Relaxed structures: P-3m1 BaMg2Bi2(10-11) on Pnma SnSe(100)

3 cells of BaMg2Bi2(10-11) on 7 of SnSe(100), with [11-2-3] along [02-1]; the film is strained by +0.9% and −2.7% in the plane and +0.6% along its normal. The learned potential PET-MAD placed the film on the substrate, for up to three pairs of terminations. DFT then relaxed up to 6 Å on each side of the interface, with the rest of the substrate held and the rest of the film rigid, and the same atoms of each slab alone.

The interface (18 Ba, 36 Bi, 36 Mg, 56 Se and 56 Sn atoms), relaxed in r2SCAN+rVV10:
202
Lattice="-8.2244 4.6081 0 -4.1122 -13.8242 0 0 0 57.6" pbc="T T F"
Sn -9.268 -9.698 7.209
Sn -5.156 -9.698 7.209
Sn -9.268 -5.09 7.209
Sn -5.156 -5.09 7.209
Sn -9.268 -0.482 7.209
Sn -5.156 -0.482 7.209
Sn -1.044 -0.482 7.209
Se -7.212 -11.554 7.514
Se -11.324 -6.946 7.514
Se -7.212 -6.946 7.514
Se -3.1 -6.946 7.514
Se -7.212 -2.338 7.514
Se -3.1 -2.338 7.514
Se -7.212 2.27 7.514
Se -9.27 -9.249 9.911
Se -5.158 -9.249 9.911
Se -9.27 -4.641 9.911
Se -5.158 -4.641 9.911
Se -9.27 -0.032 9.911
Se -5.158 -0.032 9.911
Se -1.046 -0.032 9.911
Sn -7.215 -12.014 10.214
Sn -11.327 -7.406 10.214
Sn -7.215 -7.406 10.214
Sn -3.103 -7.406 10.214
Sn -7.215 -2.798 10.214
Sn -3.103 -2.798 10.214
Sn -7.215 1.81 10.214
Sn -5.14 -10.955 12.973
Sn -9.252 -6.347 12.973
Sn -5.14 -6.347 12.973
Sn -9.252 -1.739 12.973
Sn -5.14 -1.739 12.973
Sn -1.028 -1.739 12.973
Sn -5.14 2.869 12.973
Se -11.309 -9.128 13.309
Se -7.196 -9.128 13.309
Se -3.084 -9.128 13.309
Se -7.196 -4.519 13.309
Se -3.084 -4.519 13.309
Se -7.196 0.089 13.309
Se -3.084 0.089 13.309
Se -5.14 -11.432 15.698
Se -9.252 -6.824 15.698
Se -5.14 -6.824 15.698
Se -9.252 -2.216 15.698
Se -5.14 -2.216 15.698
Se -1.028 -2.216 15.698
Se -5.14 2.393 15.698
Sn -11.309 -8.651 16.033
Sn -7.196 -8.651 16.033
Sn -3.084 -8.651 16.033
Sn -7.196 -4.043 16.033
Sn -3.084 -4.043 16.033
Sn -7.196 0.565 16.033
Sn -3.084 0.565 16.033
Sn -9.252 -9.781 18.716
Sn -5.14 -9.781 18.716
Sn -9.252 -5.173 18.716
Sn -5.14 -5.173 18.716
Sn -9.252 -0.565 18.716
Sn -5.14 -0.565 18.716
Sn -1.028 -0.565 18.716
Se -7.196 -11.609 19.052
Se -11.309 -7.001 19.052
Se -7.196 -7.001 19.052
Se -3.084 -7.001 19.052
Se -7.196 -2.393 19.052
Se -3.084 -2.393 19.052
Se -7.196 2.216 19.052
Se -9.252 -9.305 21.441
Se -5.14 -9.305 21.441
Se -9.252 -4.697 21.441
Se -5.14 -4.697 21.441
Se -9.252 -0.089 21.441
Se -5.14 -0.089 21.441
Se -1.028 -0.089 21.441
Sn -7.196 -12.085 21.776
Sn -11.309 -7.477 21.776
Sn -7.196 -7.477 21.776
Sn -3.084 -7.477 21.776
Sn -7.196 -2.869 21.776
Sn -3.084 -2.869 21.776
Sn -7.196 1.739 21.776
Sn -5.104 -10.963 24.426
Sn -9.222 -1.703 24.409
Sn -1.059 -1.622 24.44
Sn -5.082 -6.417 24.51
Sn -5.196 -1.606 24.455
Sn -9.299 -10.913 24.556
Sn -9.191 -6.465 24.6
Se -3.108 -4.521 24.644
Se -3.113 0.19 24.63
Se -3.018 -9.201 24.823
Se -7.157 -9.148 24.76
Se -7.144 -4.586 24.828
Se -11.324 -9.068 24.883
Se -7.25 0.202 24.873
Se -9.245 -2.227 27.111
Se -5.127 -2.173 27.226
Se -5.144 -11.442 27.32
Se -5.034 -6.934 27.321
Se -1.191 -2.189 27.336
Se -9.165 -6.836 27.375
Sn -3.2 -4.223 27.39
Se -5.213 2.441 27.389
Sn -2.882 -8.9 27.546
Sn -7.038 -8.839 27.535
Sn -7.18 -3.978 27.457
Sn -3.154 0.487 27.472
Sn -7.336 0.662 27.674
Sn -11.23 -8.664 27.75
Mg -2.176 -2.254 29.935
Mg -5.12 -11.455 30.008
Mg -3.841 -6.876 29.959
Ba -7.64 -5.874 30.56
Bi -4.37 -4.168 30.624
Ba -6.241 -1.317 30.612
Ba -8.987 -10.509 30.688
Bi -5.847 -8.817 30.739
Bi -3.048 0.37 30.685
Bi -10.762 -7.544 31.039
Bi -9.427 -2.947 30.956
Bi -7.92 1.639 31.125
Mg -3.207 -9.446 31.975
Mg -1.828 -4.882 31.965
Mg -0.435 -0.264 31.995
Mg -4.87 -4.137 33.527
Mg -6.281 -8.737 33.605
Mg -3.531 0.473 33.592
Bi -8.374 -10.661 34.329
Bi -6.991 -6.036 34.297
Bi -5.623 -1.453 34.302
Ba -10.136 -7.694 34.593
Ba -8.775 -3.094 34.559
Ba -7.396 1.499 34.624
Bi -3.712 -9.346 34.869
Bi -2.341 -4.738 34.869
Bi -0.97 -0.13 34.869
Mg -5.818 -11.27 35.707
Mg -4.447 -6.662 35.707
Mg -3.076 -2.054 35.707
Mg -8.766 -10.567 37.272
Mg -7.396 -5.959 37.272
Mg -6.025 -1.351 37.272
Bi -9.504 -7.882 38.109
Bi -8.133 -3.274 38.109
Bi -6.762 1.334 38.109
Ba -3.073 -9.528 38.374
Ba -1.703 -4.92 38.374
Ba -0.332 -0.312 38.374
Bi -6.238 -11.174 38.639
Bi -4.867 -6.566 38.639
Bi -3.497 -1.958 38.639
Mg -6.973 -8.49 39.477
Mg -5.603 -3.882 39.477
Mg -4.232 0.726 39.477
Mg -9.922 -7.787 41.042
Mg -8.551 -3.179 41.042
Mg -7.18 1.429 41.042
Bi -10.659 -5.102 41.879
Bi -9.289 -0.494 41.879
Bi -7.918 4.114 41.879
Ba -5.6 -11.356 42.144
Ba -4.229 -6.748 42.144
Ba -2.858 -2.14 42.144
Bi -7.394 -8.394 42.409
Bi -6.023 -3.786 42.409
Bi -4.652 0.822 42.409
Mg -9.5 -10.318 43.248
Mg -8.129 -5.71 43.248
Mg -6.758 -1.102 43.248
Mg -11.078 -5.007 44.812
Mg -9.707 -0.399 44.812
Mg -8.336 4.209 44.812
Bi -4.961 -11.538 45.649
Bi -3.59 -6.93 45.649
Bi -2.22 -2.322 45.649
Ba -6.755 -8.576 45.914
Ba -5.385 -3.968 45.914
Ba -4.014 0.64 45.914
Bi -9.935 -10.206 46.206
Bi -8.564 -5.598 46.206
Bi -7.193 -0.99 46.206
Mg -10.687 -7.512 47.08
Mg -9.316 -2.904 47.08
Mg -7.945 1.704 47.08
Mg -5.49 -11.389 48.55
Mg -4.119 -6.781 48.55
Mg -2.748 -2.173 48.55
Bi -6.175 -8.718 49.456
Bi -4.804 -4.11 49.456
Bi -3.434 0.498 49.456
Ba -9.294 -10.382 49.718
Ba -7.924 -5.774 49.718
Ba -6.553 -1.166 49.718
Bi -11.106 -7.438 50.025
Bi -9.735 -2.83 50.025
Bi -8.364 1.778 50.025
Mg -3.602 -9.351 50.343
Mg -2.231 -4.743 50.343
Mg -0.861 -0.135 50.343

The strained slab of P-3m1 BaMg2Bi2(10-11) alone (18 Ba, 36 Bi and 36 Mg atoms), relaxed in r2SCAN+rVV10:
90
Lattice="-8.2244 4.6081 0 -4.1122 -13.8242 0 0 0 33.6" pbc="T T F"
Mg -5.069 -11.541 6.737
Mg -3.699 -6.933 6.737
Mg -2.328 -2.325 6.737
Bi -5.804 -8.844 7.039
Bi -4.433 -4.237 7.039
Bi -3.062 0.371 7.039
Ba -8.96 -10.511 7.381
Ba -7.59 -5.903 7.382
Ba -6.219 -1.295 7.381
Bi -10.703 -7.573 7.586
Bi -9.332 -2.965 7.586
Bi -7.961 1.643 7.586
Mg -3.176 -9.507 8.527
Mg -1.805 -4.899 8.527
Mg -0.434 -0.291 8.527
Mg -6.216 -8.766 10.004
Mg -4.845 -4.158 10.004
Mg -3.475 0.45 10.004
Bi -8.332 -10.678 10.857
Bi -6.962 -6.07 10.857
Bi -5.591 -1.462 10.857
Ba -10.136 -7.713 11.143
Ba -8.766 -3.105 11.143
Ba -7.394 1.503 11.143
Bi -3.702 -9.349 11.417
Bi -2.331 -4.741 11.417
Bi -0.96 -0.132 11.417
Mg -5.808 -11.273 12.256
Mg -4.437 -6.665 12.256
Mg -3.066 -2.057 12.256
Mg -8.756 -10.57 13.82
Mg -7.386 -5.962 13.82
Mg -6.015 -1.354 13.82
Bi -9.494 -7.885 14.657
Bi -8.123 -3.277 14.657
Bi -6.752 1.331 14.657
Ba -3.063 -9.531 14.922
Ba -1.693 -4.923 14.922
Ba -0.322 -0.315 14.922
Bi -6.228 -11.177 15.187
Bi -4.857 -6.568 15.187
Bi -3.487 -1.96 15.187
Mg -6.963 -8.493 16.026
Mg -5.593 -3.885 16.026
Mg -4.222 0.723 16.026
Mg -9.912 -7.79 17.591
Mg -8.541 -3.182 17.591
Mg -7.17 1.426 17.591
Bi -10.649 -5.105 18.427
Bi -9.278 -0.497 18.427
Bi -7.908 4.111 18.427
Ba -5.59 -11.359 18.693
Ba -4.219 -6.751 18.693
Ba -2.848 -2.143 18.693
Bi -7.384 -8.396 18.958
Bi -6.013 -3.788 18.958
Bi -4.642 0.82 18.958
Mg -9.49 -10.321 19.796
Mg -8.119 -5.713 19.796
Mg -6.748 -1.105 19.796
Mg -11.068 -5.01 21.361
Mg -9.697 -0.402 21.361
Mg -8.326 4.206 21.361
Bi -4.951 -11.541 22.198
Bi -3.58 -6.933 22.198
Bi -2.21 -2.325 22.198
Ba -6.745 -8.579 22.463
Ba -5.375 -3.971 22.463
Ba -4.004 0.637 22.463
Bi -9.925 -10.209 22.755
Bi -8.554 -5.601 22.755
Bi -7.183 -0.993 22.755
Mg -10.677 -7.515 23.628
Mg -9.306 -2.907 23.628
Mg -7.936 1.701 23.628
Mg -5.48 -11.392 25.098
Mg -4.109 -6.784 25.098
Mg -2.738 -2.176 25.098
Bi -6.165 -8.721 26.004
Bi -4.795 -4.113 26.004
Bi -3.424 0.495 26.004
Ba -9.284 -10.385 26.267
Ba -7.914 -5.777 26.267
Ba -6.543 -1.169 26.267
Bi -11.096 -7.441 26.573
Bi -9.725 -2.833 26.573
Bi -8.354 1.775 26.573
Mg -3.592 -9.354 26.891
Mg -2.221 -4.746 26.891
Mg -0.851 -0.138 26.891
